Relaxed point defects in V8C7 (P4332)

Each is one defect in a periodic cell, named by the atoms that it adds and removes. Nearby atoms may have rearranged, and its site needn't be the most stable one. Unless it was free, the lattice is the bulk crystal's, which may come from another functional.

Mg in place of one V atom (C28MgV31), relaxed in r2SCAN:
60
Lattice="8.2999 0 0 0 8.2999 0 8.2999 8.2999 8.2999" pbc="T T T"
V 1.09 7.27 0.879
C 5.188 1.05 1.033
V 1.19 3.107 0.984
C 3.105 3.078 1.001
V 5.019 3.057 1.015
C 5.228 5.154 1.038
C 9.331 5.195 1.045
C 3.108 7.272 1.043
V 5.159 7.304 1.009
V 3.091 5.223 1.072
V 7.313 5.356 1.064
C 7.306 7.269 1.071
V 7.315 9.184 1.083
C 9.343 9.335 1.093
V 3.067 9.285 1.217
V 5.217 5.134 2.95
C 5.196 3.121 3.115
C 9.298 3.122 3.078
V 11.44 3.149 3.146
V 9.313 5.028 3.061
C 7.263 5.191 3.115
C 11.416 5.199 3.12
V 3.287 7.206 3.139
C 7.272 9.345 3.105
C 11.379 9.304 3.116
V 5.246 9.369 3.086
V 9.274 9.518 3.095
C 5.195 7.23 3.15
V 7.101 7.239 3.167
V 7.211 11.443 3.281
V 11.341 9.312 5.015
V 11.253 5.216 5.13
C 9.35 9.324 5.123
V 7.42 5.239 5.166
C 9.335 5.228 5.151
C 7.265 7.256 5.182
C 11.413 7.263 5.186
V 13.463 7.433 5.244
V 7.323 9.306 5.156
C 13.453 9.341 5.224
V 13.434 11.246 5.219
C 7.233 11.442 5.197
V 9.365 11.41 5.219
C 11.419 11.418 5.195
V 9.36 7.288 5.35
V 7.248 11.447 7.112
V 15.526 7.246 7.233
V 11.427 11.594 7.208
C 11.454 13.494 7.224
V 11.466 15.397 7.238
C 13.481 7.264 7.258
Mg 9.414 9.371 7.269
V 13.614 9.367 7.32
C 15.517 9.369 7.299
C 13.487 11.411 7.267
C 9.343 11.466 7.271
V 9.288 13.467 7.299
C 15.555 13.479 7.27
C 9.375 15.539 7.261
V 13.56 13.462 7.428

Mg in place of one C atom (C27MgV32, net moment 0.9 μB), relaxed in r2SCAN:
60
Lattice="8.2999 0 0 0 8.2999 0 8.2999 8.2999 8.2999" pbc="T T T"
V 1.071 7.29 0.889
C 5.158 1.044 1.037
V 1.185 3.057 0.986
C 3.09 3.073 0.995
V 4.994 3.057 1.002
C 5.186 5.159 1.021
C 9.293 5.171 1.027
C 3.08 7.262 1.036
V 5.114 7.291 0.992
C 9.318 9.332 1.048
V 3.076 5.22 1.067
V 7.248 5.36 1.051
C 7.259 7.27 1.074
V 7.26 9.177 1.101
V 3.073 9.279 1.215
V 9.215 5.037 2.89
V 5.226 5.11 2.946
C 5.188 3.106 3.092
C 9.279 3.122 3.084
C 7.239 5.183 3.105
C 5.171 7.229 3.147
C 7.247 9.34 3.108
C 11.368 9.302 3.125
V 5.197 9.384 3.089
V 9.272 9.49 3.087
V 11.393 3.175 3.164
C 11.36 5.196 3.187
V 3.226 7.183 3.163
V 7.096 7.241 3.164
V 7.207 11.43 3.272
V 11.381 9.323 5.026
Mg 10.118 5.25 5.131
V 12.352 5.197 5.145
V 7.28 5.24 5.167
C 11.362 7.216 5.18
C 7.248 7.266 5.187
V 7.249 9.325 5.158
C 13.44 9.35 5.223
C 9.332 9.351 5.209
V 9.3 11.226 5.231
V 13.46 11.281 5.225
C 7.232 11.449 5.191
C 11.391 11.466 5.188
V 13.482 7.428 5.269
V 9.269 7.493 5.341
V 7.233 11.466 7.111
V 11.393 11.593 7.183
C 11.402 13.488 7.153
V 11.41 15.385 7.204
V 15.521 15.544 7.246
C 9.338 7.295 7.258
C 13.454 7.287 7.271
V 9.151 9.397 7.329
V 13.629 9.376 7.327
C 15.538 9.381 7.316
C 9.311 11.409 7.27
C 13.476 11.399 7.278
C 15.536 13.483 7.268
V 9.219 13.446 7.449
V 13.545 13.454 7.391
